Relaxed structures: In0.5Al0.0625Ga0.4375As/Al0.625Ga0.375As0.4375Sb0.5625 on Al0.625Ga0.375As0.4375Sb0.5625(001)

Each layer is strained to the substrate's lattice, and an alloy is one quasirandom cell.

Bulk In0.5Al0.0625Ga0.4375As, strained in its (001) plane (1 Al, 16 As, 7 Ga and 8 In atoms), relaxed in r2SCAN+rVV10:
32
Lattice="8.3891 0 0 0 8.3891 0 0 0 11.6016" pbc="T T T"
In 0.037 4.234 0.667
Ga 4.155 4.232 0.67
In 0.043 8.347 0.673
In 4.156 8.351 0.678
As 6.183 4.197 2.055
As 6.295 0.004 2.174
As 2.205 4.3 2.176
As 2.098 8.278 2.296
In 2.131 2.131 3.681
In 6.249 2.138 3.676
Ga 2.137 6.25 3.684
In 6.256 6.256 3.673
As 0.105 6.183 5.076
As 8.385 2.204 5.186
As 4.092 6.29 5.189
As 4.19 2.094 5.297
Ga 0.034 4.228 6.565
Ga 4.164 4.224 6.58
In 0.032 8.356 6.576
Ga 4.158 8.357 6.594
As 6.295 4.303 7.873
As 2.099 4.197 7.975
As 6.185 8.285 7.98
As 2.2 0.004 8.083
Ga 2.135 2.135 9.387
In 6.258 2.134 9.375
Ga 2.132 6.26 9.374
Al 6.259 6.259 9.362
As 8.388 6.292 10.646
As 0.109 2.095 10.764
As 4.196 6.185 10.762
As 4.087 2.201 10.878

Bulk Al0.625Ga0.375As0.4375Sb0.5625, strained in its (001) plane (10 Al, 7 As, 6 Ga and 9 Sb atoms), relaxed in r2SCAN+rVV10:
32
Lattice="8.3891 0 0 0 8.3891 0 0 0 11.8478" pbc="T T T"
Al 4.077 4.199 0.631
Al 0.127 4.315 0.734
Ga 4.109 8.388 0.661
Al 0.116 8.273 0.754
As 2.139 4.233 2.166
Sb 6.264 4.235 2.158
Sb 6.264 8.35 2.158
As 2.142 8.354 2.165
Al 2.112 2.095 3.475
Al 2.208 6.297 3.595
Al 6.295 2.083 3.677
Al 6.157 6.309 3.798
Sb 0.068 2.064 5.157
Sb 4.141 2.082 5.164
Sb 0.044 6.316 5.157
As 4.124 6.314 5.17
Ga 4.164 4.298 6.592
Al 0.009 4.188 6.693
Ga 4.091 8.293 6.675
Ga 0.111 8.382 6.778
Sb 2.132 4.218 8.209
Sb 6.24 4.23 8.206
As 2.136 8.35 8.198
Sb 6.262 8.358 8.197
Ga 2.199 1.996 9.601
Ga 6.168 2.092 9.726
Al 2.112 6.391 9.708
Al 6.285 6.301 9.849
Sb 0.039 2.084 11.123
As 4.131 2.077 11.131
As 0.059 6.309 11.123
As 4.144 6.312 11.133

A superlattice of the two layers (18 Al, 34 As, 16 Ga, 14 In and 14 Sb atoms), relaxed in r2SCAN:
96
Lattice="8.3891 0 0 0 8.3891 0 0 0 35.1744" pbc="T T T"
Ga 4.136 4.288 0.656
In 4.145 8.297 0.687
In 0.042 4.228 0.769
In 0.048 8.357 0.769
As 6.151 4.221 2.076
As 2.229 4.305 2.219
As 6.27 8.382 2.207
As 2.122 8.28 2.344
In 2.154 2.134 3.714
In 6.22 2.146 3.68
Ga 2.144 6.252 3.721
In 6.252 6.258 3.712
As 0.107 6.184 5.093
As 8.376 2.207 5.172
As 4.092 6.291 5.221
As 4.195 2.096 5.332
Ga 0.035 4.221 6.563
Ga 4.166 4.225 6.599
In 0.033 8.365 6.575
Ga 4.16 8.357 6.613
As 6.3 4.302 7.869
As 2.098 4.194 7.975
As 6.19 8.287 7.98
As 2.199 0.007 8.085
Al 6.263 6.257 9.344
Ga 2.138 2.138 9.384
In 6.262 2.137 9.363
Ga 2.135 6.257 9.363
As 8.384 6.29 10.614
As 0.107 2.096 10.743
As 4.206 6.178 10.745
As 4.097 2.207 10.864
In 0.026 4.238 12.23
In 0.035 8.342 12.23
In 4.174 8.351 12.242
Ga 4.168 4.232 12.264
As 6.305 0.007 13.744
As 6.204 4.193 13.657
As 2.186 4.31 13.726
As 2.099 8.274 13.817
In 2.102 2.121 15.184
Ga 2.128 6.268 15.213
In 6.288 2.124 15.269
In 6.28 6.271 15.25
As 0.136 6.263 16.667
As 4.076 6.28 16.704
As 0.043 2.116 16.799
As 4.153 2.102 16.783
Al 0.137 8.343 18.03
Al 0.125 4.233 18.092
Al 4.083 4.207 18.075
Ga 4.087 8.369 18.055
As 2.115 4.218 19.544
Sb 6.287 4.239 19.539
Sb 6.293 8.336 19.466
As 2.108 8.365 19.516
Al 2.108 2.089 20.835
Al 2.176 6.299 20.929
Al 6.298 2.061 21.003
Al 6.177 6.323 21.137
Sb 0.06 2.056 22.492
Sb 4.15 2.078 22.49
Sb 0.042 6.318 22.505
As 4.12 6.323 22.47
Ga 4.165 4.308 23.895
Al 0.004 4.183 24.015
Ga 4.094 8.289 23.984
Ga 0.116 8.383 24.103
Sb 2.133 4.218 25.513
Sb 6.237 4.234 25.513
As 2.142 8.347 25.499
Sb 6.263 8.355 25.499
Ga 2.196 1.988 26.888
Ga 6.163 2.089 27.013
Al 2.112 6.395 27.004
Al 6.287 6.307 27.145
Sb 0.036 2.073 28.406
As 4.127 2.071 28.402
As 0.059 6.328 28.414
As 4.145 6.321 28.41
Al 4.073 4.197 29.716
Ga 4.114 0.003 29.786
Al 0.134 4.315 29.829
Al 0.108 8.279 29.91
As 2.145 4.231 31.244
Sb 6.259 4.223 31.207
As 2.158 8.353 31.291
Sb 6.242 8.357 31.313
Al 2.124 2.112 32.564
Al 2.228 6.272 32.687
Al 6.276 2.13 32.788
Al 6.119 6.251 32.872
Sb 0.025 6.291 34.139
Sb 0.075 2.099 34.2
Sb 4.125 2.182 34.274
As 4.122 6.201 34.279
